Relaxed surfaces of Sr3Ga3Ge2TaO14 (P321)

Miller indices refer to the conventional cell with roughly a = 8.4 Å, c = 5.1 Å. A slab's termination, or an adsorbate's site, needn't be the most stable one. Unless it was free, the lattice is the bulk crystal's, which may come from another functional.

A (10-10) slab (6 Ga, 4 Ge, 28 O, 6 Sr and 2 Ta atoms), relaxed in r2SCAN:
46
Lattice="5.1176 0 0 0 8.3958 0 0 0 30.469" pbc="T T F"
O 2.94 7.252 7.877
Sr 5.061 6.423 8.584
O 3.321 1.559 9.133
Ge 2.587 8.351 9.147
O 0.921 8.351 9.568
O 3.908 4.396 9.917
Ga 2.848 2.896 10.213
O 3.468 7.606 10.588
O 1.166 5.622 10.693
O 1.116 2.832 10.814
Ta 0.033 4.322 11.459
Ga 2.576 6.4 11.613
Sr 0.046 0.653 11.667
O 3.704 2.732 11.986
O 3.862 5.438 12.505
O 1.602 7.334 12.908
O 1.069 4.249 13.146
Ga 2.522 3.158 13.356
O 1.64 1.564 13.823
Ge 2.383 8.377 14.102
O 4.096 8.389 14.094
Sr 5.113 5.954 14.64
O 3.496 3.607 14.867
O 1.621 7.805 15.602
Sr 0.004 1.756 15.829
O 1.021 4.191 16.375
Ge 2.734 4.179 16.367
O 3.478 5.762 16.646
Ga 2.595 7.356 17.113
O 4.049 0.051 17.323
O 3.515 3.136 17.561
O 1.256 1.24 17.964
O 1.414 6.929 18.483
Sr 5.072 4.851 18.802
Ga 2.541 2.202 18.856
Ta 5.084 0.124 19.01
O 4.001 7.03 19.655
O 3.952 1.424 19.776
O 1.65 3.408 19.881
Ga 2.269 7.094 20.256
O 1.21 0.198 20.552
O 4.197 4.153 20.901
Ge 2.531 4.153 21.322
O 1.797 5.757 21.336
Sr 0.057 2.226 21.885
O 2.177 3.055 22.592

A (11-21) slab (12 Ga, 8 Ge, 56 O, 12 Sr and 4 Ta atoms), relaxed in r2SCAN with the first 35 atoms held:
92
Lattice="9.8325 0 0 -0.9209 9.7893 0 0 0 28.3798" pbc="T T F"
Ge 4.078 0.88 12.033
O 0.456 2.216 12.099
Sr 7.389 1.904 12.176
O 5.813 5.408 12.187
Sr 1.203 7.535 12.176
Ga 7.549 5.61 12.738
O 8.612 7.102 12.679
Ga 4.878 8.042 12.738
O 1.22 4.941 12.918
O 5.303 0.034 12.989
Sr 3.805 4.179 13.066
O 3.121 1.713 13.266
O 0.018 9.441 13.307
O 3.425 7.056 13.369
Ga 1.301 1.43 13.565
Ta 7.991 8.778 13.555
O 6.264 7.859 13.923
O 8.424 0.811 14.189
O 5.85 2.825 14.191
O 7.661 5.122 14.536
O 0.99 2.467 15.043
Ge 2.991 6.886 15.076
O 1.243 7.157 15.068
Ge 6.742 3.806 15.279
O 3.119 5.142 15.345
Sr 4.788 0.671 15.422
Sr 0.22 4.83 15.422
O 8.477 8.334 15.433
O 2.364 0.238 15.924
Ga 8.462 1.178 15.984
Ga 0.38 8.535 15.984
O 7.967 2.959 16.235
O 3.884 7.866 16.163
Sr 6.468 7.105 16.312
O 5.785 4.639 16.511
O -0.468 6.533 7.873
O 1.305 9.083 8.131
O 5.494 1.408 8.513
Ge 0.434 7.691 8.721
Ge 7.128 1.021 8.85
O 4.124 6.172 8.771
O 3.001 3.228 8.944
O 6.403 9.124 8.922
Sr 8.364 4.738 9.033
Sr 3.51 8.55 8.979
O 8.381 2.043 9.318
Ga 4.697 2.9 9.465
O 5.985 4.187 9.499
Ga 2.448 5.017 9.53
Sr 1.354 1.195 9.575
O 1.663 6.778 9.73
O 7.089 6.573 10.046
O -0.528 8.589 9.998
O 0.77 4.145 10.082
Ta 5.237 5.877 10.268
Ga 7.52 8.318 10.264
O 3.605 4.977 10.963
O 4.8 7.728 10.96
O 2.218 9.72 10.957
O 4.993 2.148 11.209
Ge 0.366 3.963 11.78
O 8.434 4.222 11.83
O 7.239 9.35 11.805
O 7.025 0.157 16.637
Ga 3.979 4.35 16.749
Ta 1.627 1.892 16.83
O 3.688 2.529 16.809
O -0.021 1.009 17.223
O 1.285 3.704 17.46
O 0.466 8.132 17.815
O 8.042 6.12 18.099
O 3.771 5.491 18.163
Ge 6.615 0.007 18.359
O 4.865 0.286 18.373
Sr 2.931 7.783 18.59
O 5.756 8.035 18.649
O 2.232 1.326 18.676
Ga 3.976 1.886 18.692
Ge -0.392 6.967 18.801
Sr 7.422 3.531 18.874
O 5.039 3.149 19.345
O 0.906 5.973 19.333
O 7.536 1.025 19.351
Ga 1.084 4.105 19.365
Ga 6.888 6.915 19.572
Sr 0.039 0.754 19.749
O -0.286 3.099 19.859
Ta 4.174 5.008 19.938
O 8.453 7.847 20.015
O 6.162 5.393 20.169
O 2.662 3.914 20.293
O 3.691 6.62 20.585

A (21-31) slab (15 Ga, 10 Ge, 70 O, 15 Sr and 5 Ta atoms), relaxed in r2SCAN with the first 46 atoms held:
115
Lattice="9.8325 0 0 1.7426 13.1229 0 0 0 28.6564" pbc="T T F"
Sr 3.867 13.006 12.08
O 3.121 3.996 12.155
O 5.303 2.301 12.302
Ga 5.799 0.513 12.5
Ga 1.301 3.796 12.515
O 7.661 7.614 12.542
Ge 2.991 9.457 12.63
O 11.076 9.718 12.555
O 8.477 10.948 12.617
O 0.939 2.009 12.705
O 11.275 12.71 12.675
O 5.85 5.303 12.777
Ta 8.912 1.428 13.109
Ga 10.213 11.279 13.101
O 8.424 3.351 13.272
O 3.119 7.834 13.322
O 3.884 10.676 13.441
O 6.089 12.836 13.355
Sr 10.053 7.549 13.473
Ge 6.742 6.522 13.588
O 7.185 0.629 13.693
O 0.99 5.167 13.69
Sr 6.468 9.975 13.773
Sr 4.788 3.521 14.501
O 5.785 7.634 14.576
O 7.967 5.939 14.723
Ga 8.462 4.151 14.921
Ga 3.965 7.434 14.936
O 2.164 0.232 14.976
O 9.398 1.462 15.038
O 10.325 11.252 14.963
O 2.364 3.225 15.096
O 3.603 5.647 15.126
Ge 5.655 13.095 15.051
O 8.513 8.941 15.198
Ga 1.301 1.794 15.522
Ta 1.743 5.066 15.53
O 1.255 6.988 15.693
O 5.783 11.471 15.743
O 7.01 3.351 15.776
O 4.805 1.19 15.862
Sr 2.884 11.187 15.894
Ge 9.406 10.16 16.009
O 9.849 4.267 16.114
O 3.653 8.805 16.111
Sr 7.389 0.489 16.194
O 2.209 0.28 7.81
O 2.201 10.826 8.193
O 0.689 4.758 8.481
Ge 3.183 12.108 8.677
Sr 4.417 0.048 8.822
O 7.261 11.101 8.902
Sr 1.292 2.45 8.999
Sr 11.004 9.24 9.67
O 4.507 11.452 9.748
O 0.627 0.135 9.909
Ge 10.117 5.554 9.945
O 5.004 4.105 10.128
O 5.758 7.943 10.108
O 8.365 6.052 10.163
O 8.646 9.062 10.292
Ga 5.067 9.706 10.255
O 9.916 11.408 10.333
O 3.228 1.705 10.373
O 1.349 6.796 10.588
Ga 7.527 7.66 10.613
Ta 7.968 10.905 10.573
Ga 10.572 13.009 10.614
O 7.614 12.919 10.841
O 3.411 9.126 10.945
O 10.109 4.084 11.011
Ge 4.151 2.98 11.116
Sr 7.315 3.957 11.114
Sr 3.892 6.325 11.074
O 8.271 1.513 11.228
O 6.306 10.315 11.435
Sr 7.457 7.128 16.983
O 8.442 11.316 16.984
O 10.655 9.664 17.147
Ga 1.146 7.826 17.347
Ga 6.649 11.029 17.313
O 1.451 1.65 17.422
O 4.907 3.904 17.38
Ga 4.002 5.477 17.378
Ge 6.669 3.629 17.48
O 2.287 4.97 17.473
O 5.012 6.904 17.602
O 6.256 9.298 17.67
Sr 3.877 1.805 18.12
Ta 4.164 8.66 18.096
O 10.62 13.118 18.147
O 6.655 1.986 18.196
O 7.585 4.86 18.153
O 9.599 7.02 18.166
O 3.609 10.629 18.192
O 2.581 7.804 18.482
O 5.983 12.381 18.456
Ge 0.472 0.906 18.667
Sr 9.919 4.522 18.797
Ga 7.763 1.171 19.41
Sr 10.01 10.851 19.417
Ga 4.277 11.635 19.535
O 9.355 2.108 19.579
O 7.531 7.548 19.739
Ga 6.703 9.104 19.652
O 7.582 10.692 19.74
O 3.242 13.118 19.702
O 4.884 8.95 19.837
Ge 9.301 7.342 20.011
O 4.63 1.154 20.247
Ta 6.835 12.532 20.254
O 10.017 8.839 20.377
O 8.79 12.968 20.387
O 9.713 5.839 20.667
O 5.328 11.689 21.037

A (20-21) slab (12 Ga, 8 Ge, 56 O, 12 Sr and 4 Ta atoms), relaxed in r2SCAN with the first 42 atoms held:
92
Lattice="8.3958 0 0 4.1979 12.5549 0 0 0 28.7175" pbc="T T F"
O 11.009 8.396 11.851
O 9.849 11.164 11.905
O 2.901 1.47 11.99
Ga 9.439 9.384 12.049
Ga 5.241 3.093 12.067
O 7.099 11.007 12.126
Ta 8.396 12.516 12.058
Sr 11.962 12.516 12.058
O 5.651 1.313 12.211
O 6.812 4.081 12.265
Sr 2.415 5.922 12.504
Ge 4.198 8.896 12.46
O 4.041 4.082 13.038
O 9.367 3.466 13.131
O 4.811 7.422 13.222
Ga 2.112 2.047 13.54
O 4.198 10.294 13.453
O 8.396 6.355 13.628
O 0.971 0.629 13.949
O 9.009 9.227 13.858
O 4.041 0.012 14.042
Ge 8.396 7.753 14.62
Sr 6.613 10.727 14.576
O 6.812 0.014 14.815
O 5.651 2.781 14.869
Ga 5.241 1.001 15.013
Ta 4.198 4.133 15.022
Sr 7.764 4.133 15.022
O 2.901 5.642 14.954
Ga 5.241 7.265 15.031
O 2.901 2.625 15.09
O 5.651 5.485 15.175
O 6.812 8.253 15.229
Ge 8.396 0.513 15.423
Sr 10.811 10.094 15.468
O 4.041 8.254 16.002
O 9.367 7.638 16.095
O 4.811 11.594 16.186
O 8.396 1.911 16.416
Ga 2.112 6.219 16.504
O 8.396 10.527 16.591
O 4.811 0.844 16.822
O 0.712 0.724 7.814
O 5.41 3.956 7.879
O 4.088 10.27 8.07
Sr 7.373 2.524 8.292
O 9.454 3.647 8.363
O 8.929 6.868 8.514
Ge 4.314 11.871 8.574
Sr 4.297 8.062 8.885
O 6.837 9.421 9.019
Ga 9.763 5.216 9.071
O 9.767 9.75 9.133
Ge 4.741 4.771 9.219
O 3.146 5.733 9.216
Ta 8.421 8.477 9.244
O 11.122 12.54 9.25
Sr 2.283 1.799 9.472
Ga 9.746 11.514 9.606
O 5.675 6.182 9.732
O 8.229 12.364 10.033
O 5.199 11.863 10.172
O 4.477 3.449 10.4
Ga 6.23 10.445 10.581
O 8.388 2.173 10.713
O 9.041 5.107 10.876
O 5.213 8.959 11.026
O 8.328 8.277 11.087
Ge 8.419 3.615 11.64
Sr 6.676 6.474 11.832
O 9.402 4.746 16.835
O 4.097 4.157 17.008
Sr 2.289 2.443 17.535
Ga 5.407 5.3 17.573
O 11.053 9.672 17.618
Ge 8.468 11.902 17.648
O 6.811 4.175 17.725
O 2.995 6.717 18.005
O 5.613 7.002 17.984
Sr 7.767 8.328 17.989
Ga 5.351 11.386 18
Ta 4.028 8.337 18.113
O 5.631 9.596 18.073
O 6.853 12.458 18.161
Ge 8.451 4.707 18.399
Sr 7.03 1.687 18.473
O 12.332 12.071 18.94
O 8.349 6.266 19.023
O 8.919 3.177 19.08
Ga 11.105 10.697 19.148
O 9.529 11.712 19.064
O 3.503 9.113 19.805
